Relaxed structures: Imm2 Cu2SnTe3(010) on I-42m Cu2CdGeTe4(110)

2 cells of Cu2SnTe3(010) on 1 of Cu2CdGeTe4(110), with [10-1] along [1-11]; the film is strained by +0.0% and −1.1% in the plane and +0.7% along its normal. The learned potential PET-MAD placed the film on the substrate, for up to three pairs of terminations. DFT then relaxed up to 6 Å on each side of the interface, with the rest of the substrate held and the rest of the film rigid, and the same atoms of each slab alone.

The interface (6 Cd, 20 Cu, 6 Ge, 4 Sn and 36 Te atoms), relaxed in r2SCAN+rVV10:
72
Lattice="7.3862 0 0 -2.2611 7.0316 0 0 0 53.76" pbc="T T F"
Te 6.554 1.074 7.199
Cu 4.335 0.611 8.001
Te 5.493 4.441 9.156
Ge 5.101 7.031 9.359
Te 2.536 0.737 9.623
Cd 3.1 3.441 10.037
Te 6.14 0.991 11.495
Cu 6.117 3.588 11.501
Cu 1.556 7.014 11.715
Te 1.21 4.488 11.785
Cd 0 0 13.816
Te 2.683 0.89 13.816
Ge 2.563 3.516 13.816
Te 5.099 4.205 13.816
Te 1.234 4.484 15.867
Cu 3.693 0 15.991
Cu -1.131 3.516 15.991
Te 6.058 0.968 16.115
Ge 0 0 18.166
Te 2.537 0.689 18.166
Cd 2.563 3.516 18.166
Te 5.245 4.406 18.166
Te 6.058 0.968 20.218
Cu 3.693 0 20.342
Cu -1.131 3.516 20.342
Te 1.234 4.484 20.466
Cd 0 0 22.517
Te 2.683 0.89 22.517
Ge 2.563 3.516 22.517
Te 5.099 4.205 22.517
Te 1.234 4.484 24.568
Cu 3.693 0 24.692
Cu -1.131 3.516 24.692
Te 6.058 0.968 24.816
Ge 0 0 26.868
Te 2.537 0.689 26.868
Cd 2.563 3.516 26.868
Te 5.245 4.406 26.868
Te 6.03 0.973 28.891
Cu -1.068 3.514 29.006
Cu 3.581 0.058 29.136
Te 1.283 4.504 29.168
Cd -1.804 6.878 30.671
Te 5.162 4.173 31.188
Ge 2.552 3.537 31.254
Te 2.861 0.925 31.43
Cu -0.923 4.157 33.334
Te 1.507 4.674 33.331
Te 2.547 0.895 35.154
Cu 2.512 3.444 35.33
Te 4.949 4.426 35.301
Cu -1.842 6.813 35.85
Sn 3.567 0.09 37.575
Te 6.343 0.783 37.634
Sn -1.156 3.621 37.623
Te 1.603 4.27 37.582
Cu 2.628 3.502 39.805
Cu -2.198 7.016 39.808
Te 2.413 0.96 39.941
Te 4.983 4.48 39.94
Te 6.112 0.955 41.752
Te 1.288 4.471 41.752
Cu -1.066 3.494 41.864
Cu 1.497 7.009 41.864
Sn 7.307 0.092 44.122
Te 2.684 0.771 44.061
Sn 2.483 3.608 44.122
Te 5.247 4.286 44.061
Cu -0.675 3.228 45.818
Cu 1.888 6.744 45.818
Te 6.274 0.855 46.546
Te 1.45 4.37 46.546

The slab of I-42m Cu2CdGeTe4(110) alone (6 Cd, 12 Cu, 6 Ge and 24 Te atoms), relaxed in r2SCAN+rVV10:
48
Lattice="7.3862 0 0 -2.2611 7.0316 0 0 0 40.32" pbc="T T F"
Te 6.554 1.074 7.014
Cu 4.335 0.611 7.816
Te 5.493 4.441 8.972
Ge 5.101 7.031 9.175
Te 2.536 0.737 9.438
Cd 3.1 3.441 9.852
Te 6.14 0.991 11.311
Cu 6.117 3.588 11.316
Cu 1.556 7.014 11.531
Te 1.21 4.488 11.6
Cd 0 0 13.631
Te 2.683 0.89 13.631
Ge 2.563 3.516 13.631
Te 5.099 4.205 13.631
Te 1.234 4.484 15.682
Cu 3.693 0 15.806
Cu -1.131 3.516 15.806
Te 6.058 0.968 15.931
Ge 0 0 17.982
Te 2.537 0.689 17.982
Cd 2.563 3.516 17.982
Te 5.245 4.406 17.982
Te 6.058 0.968 20.033
Cu 3.693 0 20.157
Cu -1.131 3.516 20.157
Te 1.234 4.484 20.281
Cd 0 0 22.332
Te 2.683 0.89 22.332
Ge 2.563 3.516 22.332
Te 5.099 4.205 22.332
Te 1.234 4.484 24.384
Cu 3.693 0 24.508
Cu -1.131 3.516 24.508
Te 6.058 0.968 24.632
Ge 0 0 26.683
Te 2.537 0.689 26.683
Cd 2.563 3.516 26.683
Te 5.245 4.406 26.683
Te 6.02 0.993 28.69
Cu -1.014 3.516 28.788
Cu 3.546 0.077 28.996
Te 1.317 4.512 29.007
Cd -1.768 6.98 30.464
Te 5.083 4.271 30.865
Ge 2.529 3.535 31.136
Te 2.893 0.928 31.323
Cu -0.514 4.169 32.49
Te 1.71 4.604 33.282

The strained slab of Imm2 Cu2SnTe3(010) alone (8 Cu, 4 Sn and 12 Te atoms), relaxed in r2SCAN+rVV10:
24
Lattice="7.3862 0 0 -2.2611 7.0316 0 0 0 25.6" pbc="T T F"
Te 2.562 0.847 7.084
Te 5.125 4.363 7.084
Cu 2.994 3.222 7.809
Cu -1.829 6.737 7.809
Sn 3.606 0.085 9.501
Sn 6.168 3.601 9.501
Te 6.37 0.762 9.585
Te 1.546 4.278 9.585
Cu 2.624 3.495 11.788
Cu -2.199 7.011 11.788
Te 2.42 0.951 11.868
Te 4.983 4.466 11.868
Te 6.101 0.956 13.723
Te 1.278 4.472 13.723
Cu -1.076 3.495 13.834
Cu 1.486 7.011 13.834
Te 2.674 0.772 16.031
Te 5.237 4.288 16.031
Sn 7.296 0.094 16.093
Sn 2.473 3.61 16.093
Cu -0.685 3.229 17.789
Cu 1.877 6.745 17.789
Te 6.263 0.856 18.516
Te 1.44 4.372 18.516
